Relaxed structures from a DFT study of one Ta atom on free-standing monolayer 1H-WS2 with a vacancy of one W and all its six S neighbours

They can include metastable forms and reference structures, such as a clean host or a free molecule. Learned potentials proposed many of the starting structures, and made any amorphous part.

A slab (S48TaW26, net moment 3 μB), relaxed in r2SCAN+rVV10:
75
Lattice="14.2655 8.2362 0 -14.2655 8.2362 0 0 0 17" pbc="T T F"
S 2.957 1.72 6.773
S -1.545 4.438 6.798
S -4.759 4.548 6.758
S 1.518 4.479 6.77
S 4.71 4.539 6.803
S -7.961 4.595 6.789
S 7.921 4.595 6.802
S -6.381 7.334 6.792
S -3.173 7.3 6.803
S -0.019 7.314 6.802
S 3.14 7.319 6.796
S 6.356 7.333 6.803
S -9.653 7.358 6.784
S 9.649 7.354 6.798
S -8.003 10.081 6.805
S -4.769 10.092 6.796
S -1.576 10.123 6.803
S 1.533 10.125 6.805
S 4.723 10.094 6.792
S 7.947 10.083 6.758
S -3.12 12.917 6.77
S 3.066 12.916 6.784
S -0.012 13.051 6.773
S -2.925 1.688 6.899
W 1.362 2.633 8.302
W -4.728 2.729 8.284
W -3.169 5.416 8.339
W -9.582 5.531 8.339
W -6.355 5.491 8.343
W 3.124 5.458 8.343
W -11.315 8.136 8.333
W -7.999 8.247 8.344
W -4.775 8.241 8.349
W 4.74 8.25 8.349
W 7.99 8.271 8.339
W -3.165 11.036 8.344
W 3.123 11.039 8.345
W 6.332 10.993 8.343
W -1.6 13.976 8.303
W 1.561 13.966 8.333
W -1.305 2.591 8.375
W 4.634 2.702 8.352
W -0.026 5.442 8.353
W 6.321 5.488 8.353
W 9.539 5.536 8.353
W 11.369 8.07 8.375
W -1.593 8.254 8.353
W 1.556 8.258 8.355
W -6.375 10.995 8.355
W -0.024 11.107 8.352
Ta -0.094 0.054 8.897
S 2.872 1.686 9.909
S -1.57 4.413 9.895
S 1.524 4.447 9.872
S -4.744 4.513 9.878
S 4.702 4.543 9.9
S -7.967 4.599 9.892
S 7.926 4.598 9.91
S -6.383 7.329 9.9
S -3.179 7.288 9.894
S -0.02 7.308 9.91
S 3.143 7.313 9.903
S 6.364 7.345 9.894
S -9.663 7.358 9.886
S 9.658 7.388 9.895
S -8.006 10.07 9.902
S -4.762 10.093 9.903
S -1.584 10.128 9.9
S 1.54 10.134 9.902
S 4.726 10.099 9.9
S 7.985 10.087 9.878
S -3.09 12.928 9.872
S 3.061 12.924 9.887
S -0.025 13.141 9.909
S -1.819 1.049 10.242

A slab (S48TaW26, net moment 3 μB), relaxed in r2SCAN+rVV10:
75
Lattice="14.2655 8.2362 0 -14.2655 8.2362 0 0 0 17" pbc="T T F"
S -2.959 1.721 6.773
S 1.543 4.438 6.798
S -4.712 4.539 6.803
S -1.52 4.479 6.769
S 4.757 4.548 6.758
S -7.923 4.595 6.802
S 7.959 4.596 6.788
S -6.359 7.334 6.802
S -3.142 7.319 6.795
S 0.017 7.314 6.801
S 3.171 7.3 6.802
S 6.379 7.335 6.791
S -9.652 7.355 6.798
S 9.651 7.358 6.784
S -7.949 10.083 6.758
S -4.724 10.095 6.791
S -1.535 10.125 6.804
S 1.574 10.123 6.803
S 4.767 10.093 6.795
S 8 10.081 6.804
S -3.068 12.916 6.784
S 3.118 12.918 6.769
S 0.01 13.051 6.773
S 2.922 1.688 6.899
W -1.364 2.633 8.302
W 4.725 2.729 8.284
W 3.167 5.417 8.339
W -3.127 5.458 8.343
W 6.353 5.491 8.343
W 9.58 5.532 8.339
W 11.313 8.136 8.333
W 4.773 8.242 8.349
W 7.997 8.248 8.344
W -7.992 8.272 8.339
W -4.742 8.25 8.349
W -6.334 10.993 8.343
W -3.125 11.039 8.344
W 3.163 11.037 8.343
W -1.563 13.966 8.333
W 1.598 13.976 8.302
W 1.303 2.591 8.375
W -4.636 2.703 8.352
W 0.024 5.442 8.352
W -9.541 5.537 8.352
W -6.323 5.488 8.353
W -11.371 8.07 8.375
W -1.558 8.258 8.354
W 1.591 8.254 8.353
W 6.372 10.995 8.354
W 0.022 11.107 8.351
Ta 0.092 0.054 8.894
S -2.875 1.687 9.909
S -1.526 4.448 9.872
S 1.568 4.414 9.895
S -4.704 4.544 9.899
S 4.742 4.513 9.877
S -7.928 4.598 9.909
S 7.965 4.599 9.892
S -6.366 7.345 9.893
S -3.145 7.313 9.902
S 0.018 7.308 9.909
S 3.177 7.288 9.893
S 6.381 7.329 9.899
S -9.66 7.388 9.895
S 9.661 7.358 9.886
S -7.987 10.087 9.877
S -4.728 10.099 9.899
S -1.542 10.134 9.901
S 1.582 10.128 9.899
S 4.76 10.093 9.902
S 8.004 10.071 9.902
S -3.063 12.925 9.886
S 3.088 12.928 9.872
S 0.023 13.14 9.909
S 1.816 1.049 10.242

A slab (S48TaW26, net moment 3 μB), relaxed in r2SCAN+rVV10:
75
Lattice="14.2655 8.2362 0 -14.2655 8.2362 0 0 0 17" pbc="T T F"
S -1.532 4.624 6.846
S -7.944 4.6 6.927
S 1.55 4.595 6.898
S 4.755 4.592 6.894
S 7.939 4.589 6.936
S -6.413 7.349 6.939
S -3.195 7.331 6.945
S 9.707 7.335 6.915
S -9.699 7.353 6.908
S 0 7.4 6.917
S 3.194 7.353 6.922
S 6.427 7.36 6.942
S -7.994 10.094 6.895
S -4.777 10.085 6.937
S -1.593 10.111 6.939
S 1.566 10.123 6.917
S 4.777 10.099 6.913
S -3.123 12.854 6.939
S 3.102 12.88 6.882
S -0.046 12.969 6.901
S -1.412 0.901 6.955
S -4.729 4.536 6.965
S 8.044 10.096 6.967
S 2.853 1.744 7.13
W -1.178 2.914 8.341
W 4.689 2.772 8.407
W 11.413 7.851 8.438
W 1.543 13.858 8.426
W -6.364 5.511 8.488
W -3.165 5.481 8.498
W 3.175 5.504 8.473
W 6.353 5.508 8.487
W 0.015 5.577 8.482
W -11.435 7.981 8.477
W -8.058 8.277 8.47
W -4.799 8.253 8.495
W -1.593 8.275 8.496
W 1.596 8.288 8.478
W 4.795 8.27 8.479
W 8.048 8.274 8.504
W -6.379 10.988 8.491
W -3.179 10.998 8.507
W 3.16 11.024 8.462
W 6.359 11.001 8.484
W -0.006 11.052 8.487
W -4.71 13.73 8.501
W -1.627 13.813 8.529
W 4.683 13.761 8.464
W -4.709 2.771 8.579
W 1.294 2.915 8.578
Ta 0.084 16.337 8.57
S -2.824 1.715 9.696
S -1.517 4.546 10.044
S 4.723 4.544 10.014
S -7.968 4.609 10.031
S 7.926 4.587 10.05
S -3.189 7.328 10.048
S 3.197 7.349 10.03
S -9.737 7.375 10.02
S -6.436 7.356 10.032
S 6.407 7.353 10.033
S -8.057 10.091 10.011
S 1.587 10.126 10.035
S 4.758 10.108 10.035
S 3.078 12.899 10.001
S -4.761 4.594 10.077
S 1.565 4.625 10.109
S 9.703 7.34 10.051
S 0.009 7.393 10.055
S -4.792 10.079 10.059
S -1.574 10.111 10.054
S 7.971 10.096 10.075
S -3.137 12.846 10.092
S 0.018 12.986 10.061
S 1.512 0.989 10.154

A slab (S48TaW26, net moment 3 μB), relaxed in r2SCAN+rVV10:
75
Lattice="14.2655 8.2362 0 -14.2655 8.2362 0 0 0 17" pbc="T T F"
S -2.963 1.712 6.946
S 2.964 1.712 6.947
S 0 13.051 6.947
S -1.534 4.437 6.95
S 1.534 4.437 6.95
S -4.723 4.533 6.954
S 4.723 4.534 6.954
S -7.944 4.587 6.951
S 7.944 4.587 6.951
S -9.656 7.347 6.951
S -6.366 7.321 6.952
S -3.156 7.3 6.952
S 0 7.3 6.951
S 3.157 7.3 6.952
S 6.366 7.321 6.952
S 9.657 7.347 6.95
S -7.978 10.061 6.954
S -4.743 10.09 6.952
S -1.563 10.117 6.954
S 1.564 10.117 6.954
S 4.744 10.09 6.952
S 7.979 10.061 6.954
S -3.075 12.927 6.95
S 3.075 12.927 6.951
Ta 0 0.001 8.5
W -1.381 2.6 8.5
W 1.382 2.6 8.5
W -4.665 2.695 8.5
W 4.666 2.695 8.5
W -3.137 5.439 8.5
W 0 5.424 8.5
W 3.138 5.439 8.5
W -9.568 5.525 8.5
W -6.334 5.477 8.5
W 6.335 5.477 8.5
W 9.569 5.525 8.5
W -11.324 8.134 8.5
W 11.324 8.134 8.5
W -7.987 8.235 8.5
W -4.755 8.237 8.5
W -1.575 8.249 8.5
W 1.576 8.249 8.5
W 4.755 8.237 8.5
W 7.987 8.235 8.5
W -6.355 10.985 8.5
W -3.14 11.037 8.5
W 3.141 11.037 8.5
W 6.356 10.985 8.5
W 0 11.086 8.5
W -1.56 13.978 8.5
W 1.56 13.978 8.5
S -1.533 4.437 10.05
S 1.534 4.437 10.05
S -4.723 4.534 10.047
S 4.723 4.534 10.047
S -7.944 4.587 10.05
S 7.944 4.587 10.049
S -9.656 7.347 10.05
S -6.365 7.321 10.048
S -3.156 7.301 10.048
S 0 7.3 10.05
S 3.157 7.301 10.048
S 6.366 7.321 10.048
S 9.657 7.347 10.049
S -7.978 10.061 10.047
S -4.743 10.09 10.048
S -1.564 10.117 10.047
S 1.564 10.117 10.047
S 4.744 10.09 10.048
S 7.979 10.061 10.047
S -3.075 12.927 10.05
S 3.075 12.927 10.05
S -2.963 1.712 10.053
S 2.963 1.712 10.054
S 0 13.052 10.054

A slab (S48W26), relaxed in r2SCAN+rVV10:
74
Lattice="14.2655 8.2362 0 -14.2655 8.2362 0 0 0 17" pbc="T T F"
S 1.609 4.57 6.889
S 4.788 4.582 6.909
S -9.629 7.342 6.934
S -11.196 9.97 6.928
S -7.934 10.081 6.919
S -2.862 1.665 7.041
S -4.655 4.533 7.002
S -1.464 4.451 6.994
S -7.878 4.603 6.988
S -6.329 7.325 6.978
S -3.109 7.3 6.998
S 0.036 7.327 6.989
S 9.601 7.323 6.964
S 3.205 7.377 6.959
S 6.393 7.353 6.966
S -4.717 10.069 6.972
S -1.519 10.13 6.991
S 4.801 10.126 6.981
S 8.041 10.088 6.997
S 1.592 10.16 6.984
S -6.314 12.815 6.958
S -3.124 12.864 6.953
S 3.184 12.915 6.951
S 0.024 13.145 7.006
W 4.708 2.749 8.419
W 1.596 2.814 8.441
W -9.501 5.546 8.537
W -6.282 5.493 8.543
W 0.075 5.453 8.542
W 3.208 5.494 8.483
W 6.36 5.498 8.511
W 11.188 8.037 8.54
W -11.245 8.092 8.466
W -4.727 8.237 8.535
W 7.992 8.245 8.537
W -7.983 8.27 8.498
W -1.535 8.265 8.546
W 1.619 8.286 8.53
W 4.8 8.274 8.525
W -6.337 10.981 8.513
W -3.133 11.013 8.534
W 6.409 11.011 8.544
W 0.035 11.128 8.529
W 3.193 11.057 8.532
W -4.725 13.731 8.53
W -1.709 13.888 8.522
W 1.773 13.957 8.505
W -4.596 2.7 8.551
W -1.243 2.683 8.554
W -3.067 5.441 8.552
S 0.498 0.788 8.712
S 4.743 4.524 10.032
S -8.02 10.091 10.031
S 0.039 13.166 10.043
S -2.878 1.669 10.06
S -4.663 4.538 10.097
S -1.452 4.457 10.11
S 1.692 4.471 10.077
S -7.884 4.614 10.101
S -3.118 7.31 10.094
S 0.057 7.326 10.095
S 3.209 7.334 10.067
S 6.38 7.331 10.083
S 9.596 7.313 10.111
S -9.677 7.447 10.06
S -6.361 7.352 10.073
S -4.737 10.079 10.085
S -1.517 10.143 10.084
S 4.791 10.115 10.089
S 8.033 10.079 10.091
S 1.595 10.159 10.081
S -6.334 12.806 10.08
S -3.117 12.871 10.106
S 3.165 12.933 10.101
